Relaxed surfaces of YAsO3 (P21/c)

Miller indices refer to the conventional cell with roughly a = 9.7 Å, b = 5.4 Å, c = 5.4 Å, beta = 98.3°. A slab's termination, or an adsorbate's site, needn't be the most stable one. Unless it was free, the lattice is the bulk crystal's, which may come from another functional.

A (100) slab (8 As, 24 O and 8 Y atoms), relaxed in r2SCAN+rVV10:
40
Lattice="5.4378 0 0 0 5.3518 0 0 0 32.686" pbc="T T F"
As 2.373 0.915 7.637
As 0.346 3.591 7.637
O 1.588 2.397 8.4
O 1.131 5.073 8.4
O 3.53 0.596 8.821
O 4.626 3.272 8.821
Y 5.332 1.355 10.243
Y 2.825 4.031 10.243
O 1.35 0.031 11.264
O 1.369 2.707 11.264
O 4.068 2.645 11.486
O 4.088 5.321 11.486
Y 2.613 1.32 12.507
Y 0.106 3.996 12.507
O 0.815 2.082 13.928
O 1.904 4.758 13.928
O 4.304 0.276 14.338
O 3.853 2.952 14.338
As 5.088 1.757 15.104
As 3.068 4.433 15.104
As 2.369 1.541 17.582
As 0.35 4.217 17.582
O 1.134 0.347 18.348
O 1.585 3.023 18.348
O 3.534 1.217 18.758
O 4.623 3.893 18.758
Y 5.332 1.978 20.179
Y 2.825 4.654 20.179
O 1.349 0.654 21.2
O 1.369 3.33 21.2
O 4.088 0.591 21.422
O 4.069 3.267 21.422
Y 2.613 1.943 22.443
Y 0.106 4.619 22.443
O 1.907 0.027 23.865
O 0.811 2.703 23.865
O 4.307 0.901 24.286
O 3.85 3.577 24.286
As 5.092 2.383 25.049
As 3.065 5.059 25.049

A (100) slab (12 As, 36 O and 12 Y atoms), relaxed in r2SCAN+rVV10 with the first 20 atoms held:
60
Lattice="5.4378 0 0 0 5.3518 0 0 0 42.6147" pbc="T T F"
As 2.369 1.541 17.579
As 0.35 4.217 17.579
O 1.134 0.347 18.344
O 1.585 3.023 18.344
O 3.534 1.217 18.755
O 4.623 3.893 18.755
Y 5.332 1.978 20.175
Y 2.825 4.654 20.175
O 1.35 0.654 21.196
O 1.369 3.33 21.196
O 4.088 0.592 21.419
O 4.068 3.267 21.419
Y 2.613 1.943 22.439
Y 0.106 4.619 22.439
O 1.904 0.029 23.86
O 0.815 2.704 23.86
O 4.304 0.899 24.27
O 3.853 3.574 24.27
As 5.088 2.38 25.036
As 3.068 5.056 25.036
As 2.373 0.915 7.637
As 0.346 3.591 7.637
O 1.588 2.397 8.4
O 1.131 5.073 8.4
O 3.53 0.596 8.821
O 4.626 3.272 8.821
Y 5.332 1.355 10.243
Y 2.825 4.031 10.243
O 1.35 0.031 11.264
O 1.369 2.707 11.264
O 4.068 2.645 11.486
O 4.088 5.321 11.486
Y 2.613 1.32 12.507
Y 0.106 3.996 12.507
O 0.815 2.082 13.928
O 1.904 4.758 13.928
O 4.304 0.276 14.338
O 3.853 2.952 14.338
As 5.088 1.757 15.104
As 3.068 4.433 15.104
As 2.369 2.164 27.511
As 0.35 4.84 27.511
O 1.134 0.969 28.276
O 1.585 3.645 28.276
O 3.534 1.839 28.687
O 4.623 4.515 28.687
Y 5.332 2.601 30.108
Y 2.825 5.277 30.108
O 1.349 1.276 31.129
O 1.369 3.952 31.129
O 4.088 1.214 31.351
O 4.069 3.89 31.351
Y 2.613 2.566 32.372
Y 0.106 5.242 32.372
O 1.907 0.649 33.794
O 0.811 3.325 33.794
O 4.307 1.524 34.215
O 3.85 4.2 34.215
As 3.065 0.33 34.978
As 5.092 3.006 34.978
